Relaxed surfaces of Zr2Sc3Sb3 (P63/mcm)

Miller indices refer to the conventional cell with roughly a = 8.5 Å, c = 6.0 Å. A slab's termination, or an adsorbate's site, needn't be the most stable one. Unless it was free, the lattice is the bulk crystal's, which may come from another functional.

A (10-10) slab (12 Sb, 12 Sc and 8 Zr atoms), relaxed in r2SCAN with the first 12 atoms held:
32
Lattice="5.8316 0 0 0 8.5087 0 0 0 27.8504" pbc="T T F"
Sc 4.374 3.165 11.095
Sc 1.458 5.344 11.095
Sb 4.374 1.006 12.982
Sc 1.458 2.075 12.982
Sc 4.374 6.433 12.982
Sb 1.458 7.503 12.982
Sc 4.374 3.165 14.869
Sc 1.458 5.344 14.869
Zr 0 0 15.438
Zr 2.916 0 15.438
Sb 1.458 2.63 15.795
Sb 4.374 5.879 15.795
Sc 1.458 1.23 7.735
Sc 4.374 7.279 7.735
Sb 4.374 1.629 7.959
Sb 1.458 6.88 7.959
Zr 0 4.254 8.21
Zr 2.916 4.254 8.21
Sb 1.458 2.639 10.25
Sb 4.374 5.869 10.25
Zr 0 0 10.448
Zr 2.916 0 10.448
Sb 4.374 1.601 17.621
Sb 1.458 6.908 17.621
Zr 0 4.254 17.964
Zr 2.916 4.254 17.964
Sc 1.458 1.155 18.322
Sc 4.374 7.353 18.322
Sc 4.374 2.687 20.306
Sc 1.458 5.822 20.306
Sb 1.458 2.939 20.51
Sb 4.374 5.57 20.51

A (11-22) slab (30 Sb, 30 Sc and 20 Zr atoms), relaxed in r2SCAN:
80
Lattice="10.3154 0 0 0 14.7376 0 0 0 25.8884" pbc="T T F"
Sb 6.748 0 7.461
Sb 6.186 4.525 7.738
Sb 6.186 10.213 7.738
Sc 1.744 1.956 7.81
Sc 1.744 12.781 7.81
Zr 8.339 2.433 8.115
Sb 0.249 4.493 8.146
Sb 0.249 10.244 8.146
Zr 8.339 12.305 8.115
Zr 3.273 4.777 8.186
Zr 3.273 9.96 8.186
Sc 5.919 7.369 8.373
Sb 10.141 0 8.631
Sc 0.52 7.369 8.58
Sc 5.018 1.888 8.77
Sc 5.018 12.85 8.77
Sb 3.249 7.369 9.682
Sc 8.356 5.431 9.893
Sc 8.356 9.307 9.893
Sb 2.806 2.826 10.349
Sb 2.806 11.912 10.349
Sc 7.561 0 10.44
Zr 10.096 2.457 10.464
Zr 4.928 4.942 10.543
Zr 4.928 9.796 10.543
Zr 10.096 12.281 10.464
Sc 2.318 0 10.591
Sb 7.1 2.812 10.804
Sb 7.1 11.926 10.804
Sc 1.534 5.49 11.14
Sc 1.534 9.248 11.14
Sb 6.628 7.369 11.215
Sb 10.087 0 12.249
Sc 4.887 1.88 12.388
Sc 4.887 12.858 12.388
Sb 9.581 4.546 12.621
Sb 9.581 10.192 12.621
Zr 1.436 2.449 12.944
Zr 6.594 4.901 12.944
Sc 4.006 7.369 12.9
Zr 6.594 9.837 12.944
Zr 1.436 12.288 12.944
Sc 9.181 7.369 12.988
Sb 3.606 4.546 13.267
Sb 3.606 10.192 13.267
Sc 8.301 1.88 13.501
Sc 8.301 12.858 13.501
Sb 3.1 0 13.639
Sc 1.338 5.49 14.749
Sb 6.559 7.369 14.673
Sc 1.338 9.248 14.749
Sb 6.087 2.812 15.084
Sb 6.087 11.926 15.084
Sc 0.554 0 15.298
Zr 8.26 4.942 15.345
Zr 8.26 9.796 15.345
Sc 5.627 0 15.449
Zr 3.091 2.457 15.424
Zr 3.091 12.281 15.424
Sb 0.066 2.826 15.539
Sb 0.066 11.912 15.539
Sc 4.831 5.431 15.995
Sc 4.831 9.307 15.995
Sb 9.938 7.369 16.206
Sc 8.169 1.888 17.118
Sc 8.169 12.85 17.118
Sb 3.046 0 17.257
Sc 2.352 7.369 17.309
Sc 7.269 7.369 17.516
Sb 2.623 4.493 17.742
Zr 9.915 4.777 17.702
Zr 9.915 9.96 17.702
Sb 2.623 10.244 17.742
Zr 4.848 2.433 17.773
Zr 4.848 12.305 17.773
Sc 1.128 1.956 18.078
Sc 1.128 12.781 18.078
Sb 7.001 4.525 18.151
Sb 7.001 10.213 18.151
Sb 6.439 0 18.427

A (0001) slab (12 Sb, 12 Sc and 8 Zr atoms), relaxed in r2SCAN:
32
Lattice="8.5087 0 0 -4.2544 7.3688 0 0 0 26.6633" pbc="T T F"
Zr 4.254 2.456 7.678
Sb 1.582 2.827 8.719
Sb -2.597 4.585 8.719
Sb 1.015 7.325 8.719
Sc 2.293 0.034 9.173
Sc 7.333 1.969 9.173
Sc 3.137 5.366 9.173
Zr 0 4.913 10.291
Zr 4.254 2.456 10.396
Sc 6.292 0.01 11.85
Sc 1.117 1.915 11.85
Sb -1.608 2.841 11.896
Sb 2.598 4.555 11.896
Sc 5.354 5.445 11.85
Sb -0.99 7.341 11.896
Zr 4.254 2.456 13.296
Zr 0 4.913 13.367
Sb 5.244 0.028 14.768
Sc -1.1 1.924 14.813
Sb 1.656 2.814 14.768
Sb 5.863 4.528 14.768
Sc 3.138 5.454 14.813
Sc -2.038 7.359 14.813
Zr 0 4.913 16.267
Zr 4.254 2.456 16.372
Sc 1.117 2.003 17.49
Sc -3.078 5.4 17.49
Sc 1.961 7.335 17.49
Sb 3.24 0.043 17.944
Sb 6.851 2.784 17.944
Sb 2.672 4.541 17.944
Zr 0 4.913 18.985

A (10-10) slab (12 Sb, 12 Sc and 8 Zr atoms), relaxed in r2SCAN:
32
Lattice="5.8316 0 0 0 8.5087 0 0 0 27.9953" pbc="T T F"
Sb 1.458 2.549 7.373
Sb 4.374 5.959 7.373
Zr 0 0 7.937
Zr 2.916 0 7.937
Sc 4.374 3.205 8.391
Sc 1.458 5.304 8.391
Sb 4.374 1.036 10.32
Sc 1.458 2.076 10.295
Sc 4.374 6.433 10.295
Sb 1.458 7.472 10.32
Sc 4.374 3.168 12.223
Sc 1.458 5.341 12.223
Zr 0 0 12.774
Zr 2.916 0 12.774
Sb 1.458 2.629 13.118
Sb 4.374 5.88 13.118
Sb 4.374 1.625 14.878
Sb 1.458 6.883 14.878
Zr 0 4.254 15.221
Zr 2.916 4.254 15.221
Sc 1.458 1.087 15.773
Sc 4.374 7.422 15.773
Sc 4.374 2.178 17.701
Sb 1.458 3.218 17.675
Sb 4.374 5.291 17.675
Sc 1.458 6.331 17.701
Sc 1.458 1.049 19.605
Sc 4.374 7.459 19.605
Zr 0 4.254 20.059
Zr 2.916 4.254 20.059
Sb 4.374 1.705 20.623
Sb 1.458 6.804 20.623

A (31-40) slab (30 Sb, 30 Sc and 20 Zr atoms), relaxed in r2SCAN:
80
Lattice="5.8316 0 0 0 30.6787 0 0 0 25.1078" pbc="T T F"
Sb 4.374 0.827 7.445
Sb 4.374 13.278 7.632
Zr 2.974 3.398 7.904
Zr 5.774 3.398 7.904
Sc 1.458 13.722 7.892
Sc 4.374 6.499 8.121
Sb 4.374 27.127 8.133
Sb 1.458 6.029 8.287
Sc 1.458 8.929 8.672
Sc 4.374 24.471 9.014
Sc 4.374 19.006 9.113
Sb 1.458 19.61 9.125
Sc 1.458 26.221 9.096
Sb 4.374 9.203 9.156
Zr 2.948 29.541 9.184
Zr 5.8 29.541 9.184
Sb 1.458 1.436 9.534
Sb 4.374 21.77 9.727
Zr 0.019 11.775 9.835
Zr 2.897 11.775 9.835
Sc 1.458 22.671 9.932
Sc 4.374 14.818 10.127
Sb 4.374 4.55 10.248
Sc 4.374 1.715 10.516
Sb 1.458 14.332 10.694
Sc 1.458 17.222 10.756
Sc 1.458 3.949 10.855
Zr 2.92 7.089 11.046
Zr 5.827 7.089 11.046
Sc 4.374 26.98 11.11
Sb 1.458 27.974 11.351
Sb 1.458 9.693 11.477
Sb 4.374 17.382 11.455
Zr 2.923 20.068 11.866
Zr 5.825 20.068 11.866
Sb 4.374 29.877 11.856
Sc 1.458 0.219 12.055
Sc 4.374 23.249 12.174
Sb 4.374 12.809 12.3
Sc 4.374 9.939 12.391
Sc 1.458 25.459 12.717
Sb 1.458 22.59 12.807
Sc 1.458 12.149 12.934
Sc 4.374 4.501 13.053
Zr 0.007 15.33 13.242
Zr 2.909 15.33 13.242
Sb 1.458 5.522 13.252
Sb 4.374 25.705 13.631
Sb 1.458 18.016 13.653
Sb 4.374 7.424 13.757
Sc 1.458 8.419 13.998
Zr 0.005 28.309 14.062
Zr 2.911 28.309 14.062
Sc 4.374 0.771 14.253
Sc 4.374 18.177 14.351
Sb 4.374 21.066 14.414
Sc 1.458 3.005 14.592
Sb 1.458 0.17 14.86
Sc 1.458 20.58 14.981
Sc 4.374 12.728 15.176
Zr 2.935 23.623 15.272
Zr 5.812 23.623 15.272
Sb 1.458 13.628 15.381
Sb 4.374 3.284 15.574
Zr 0.032 5.858 15.924
Zr 2.884 5.858 15.924
Sc 4.374 9.178 16.012
Sb 4.374 15.789 15.983
Sc 1.458 16.392 15.995
Sb 1.458 26.196 15.951
Sc 1.458 10.928 16.094
Sc 4.374 26.47 16.436
Sb 4.374 29.369 16.821
Sb 1.458 8.272 16.974
Sc 1.458 28.9 16.987
Zr 0.058 1.321 17.203
Zr 2.858 1.321 17.203
Sc 4.374 21.676 17.216
Sb 1.458 22.12 17.476
Sb 1.458 3.893 17.663

A (21-31) slab (30 Sb, 30 Sc and 20 Zr atoms), relaxed in r2SCAN:
80
Lattice="10.3154 0 0 3.0844 14.1038 0 0 0 26.9037" pbc="T T F"
Sb 8.255 12.573 7.479
Zr 6.88 3.154 7.702
Sc 10.231 2.452 7.96
Sb 7.929 8.293 8.06
Zr 4.986 8.462 8.137
Sb 11.248 5.222 8.285
Sb 2.037 8.872 8.354
Sc 5.815 14.076 8.423
Sc 7.559 0.157 8.455
Sb 5.27 5.556 8.498
Sc 9.955 10.521 8.587
Sc 3.106 3.484 8.869
Zr 8.306 5.381 8.85
Sc 3.347 11.517 9.149
Zr 6.602 10.774 9.208
Sb 5.125 1.523 9.384
Zr 10.107 7.44 9.974
Sb 8.425 2.594 10.098
Sc 3.173 6.658 10.209
Zr 8.262 12.794 10.526
Sb 11.29 12.411 10.6
Sc 6.606 7.558 10.817
Sb 4.458 9.397 10.916
Sc 10.3 0.584 10.963
Sc 5.88 4.105 10.961
Sc 10.938 4.145 11.005
Sb 5.292 12.863 10.963
Sb 8.74 9.888 11.211
Zr 11.759 9.485 11.32
Sc 3.373 1.537 11.657
Zr 6.807 0.749 11.801
Sb 8.445 5.628 11.851
Sb 11.727 6.699 12.504
Zr 3.092 11.528 12.589
Sc 6.528 10.708 12.806
Zr 8.44 2.828 13.065
Sb 1.114 2.392 13.221
Sc 9.985 11.732 13.411
Sb 7.735 13.517 13.41
Sb 5.452 2.889 13.494
Sc 3.202 4.674 13.492
Sc 3.964 8.212 13.452
Sc 9.223 8.194 13.452
Sb 12.073 14.014 13.683
Zr 4.747 13.579 13.839
Sc 6.659 5.698 14.097
Zr 10.095 4.878 14.315
Sb 11.776 9.707 14.4
Zr 3.296 1.553 15.103
Sb 4.743 10.779 15.053
Sc 6.73 0.766 15.247
Zr 11.743 6.922 15.583
Sb 4.447 6.519 15.693
Sc 10.118 1.719 15.941
Sb 7.895 3.543 15.941
Sc 7.308 12.301 15.942
Sc 12.565 12.261 15.899
Sb 8.73 7.009 15.987
Sc 6.581 8.848 16.086
Sb 1.897 3.996 16.304
Zr 4.925 3.612 16.377
Sc 10.014 9.748 16.695
Sb 4.762 13.812 16.806
Zr 3.08 8.966 16.929
Sb 4.978 0.78 17.52
Zr 6.586 5.632 17.696
Sc 9.84 4.889 17.754
Sc 10.081 12.922 18.035
Zr 4.881 11.026 18.054
Sc 3.232 5.885 18.317
Sc 2.544 2.145 18.449
Sb 7.918 10.851 18.405
Sc 7.373 2.33 18.481
Sb 11.15 7.534 18.55
Sb 12.255 11.185 18.619
Zr 8.201 7.945 18.766
Sb 5.258 8.113 18.844
Sc 13.272 13.954 18.944
Zr 6.307 13.252 19.202
Sb 4.932 3.833 19.425

A (21-30) slab (24 Sb, 24 Sc and 16 Zr atoms), relaxed in r2SCAN:
64
Lattice="5.8316 0 0 0 22.512 0 0 0 25.331" pbc="T T F"
Sb 4.374 0.532 7.433
Sb 4.374 18.638 7.747
Sc 4.374 10.494 7.913
Sb 1.458 11.068 7.99
Zr 2.973 3.046 8.124
Zr 5.775 3.046 8.124
Sc 4.374 15.923 8.367
Sc 4.374 6.149 8.6
Sc 1.458 17.642 8.62
Sb 1.458 5.617 8.752
Sb 4.374 13.179 8.81
Zr 2.947 20.941 9.001
Zr 5.8 20.941 9.001
Sc 1.458 14.065 9.149
Sc 1.458 8.484 9.298
Sb 1.458 0.96 9.584
Sb 4.374 8.641 10.077
Sc 4.374 1.156 10.579
Sb 4.374 4.006 10.555
Zr 2.926 11.278 10.742
Zr 5.821 11.278 10.742
Sc 4.374 18.192 10.712
Sb 1.458 19.177 11.022
Sc 1.458 3.34 11.126
Sc 4.374 14.419 11.398
Zr 0.003 6.45 11.6
Zr 2.913 6.45 11.6
Sb 4.374 21.034 11.682
Sb 1.458 13.646 12.01
Sc 1.458 22.033 11.985
Sc 1.458 16.509 12.114
Sb 1.458 9.045 12.201
Sb 4.374 16.683 13.13
Sc 4.374 9.219 13.217
Sc 4.374 3.695 13.346
Sb 4.374 12.082 13.321
Sb 1.458 4.694 13.649
Zr 2.919 19.278 13.731
Zr 5.829 19.278 13.731
Sc 1.458 11.309 13.933
Sc 4.374 22.388 14.205
Sb 4.374 6.552 14.309
Sc 1.458 7.536 14.619
Zr 0.01 14.45 14.589
Zr 2.906 14.45 14.589
Sc 1.458 2.06 14.752
Sb 1.458 21.722 14.776
Sb 1.458 17.087 15.254
Sb 4.374 2.256 15.747
Sc 4.374 17.244 16.033
Sc 4.374 11.663 16.182
Zr 0.031 4.787 16.33
Zr 2.885 4.787 16.33
Sb 1.458 12.549 16.521
Sb 4.374 20.111 16.579
Sc 4.374 8.086 16.711
Sc 1.458 19.579 16.731
Sc 1.458 9.805 16.964
Zr 0.057 0.17 17.207
Zr 2.859 0.17 17.207
Sb 4.374 14.66 17.341
Sc 1.458 15.234 17.418
Sb 1.458 7.09 17.584
Sb 1.458 2.684 17.898
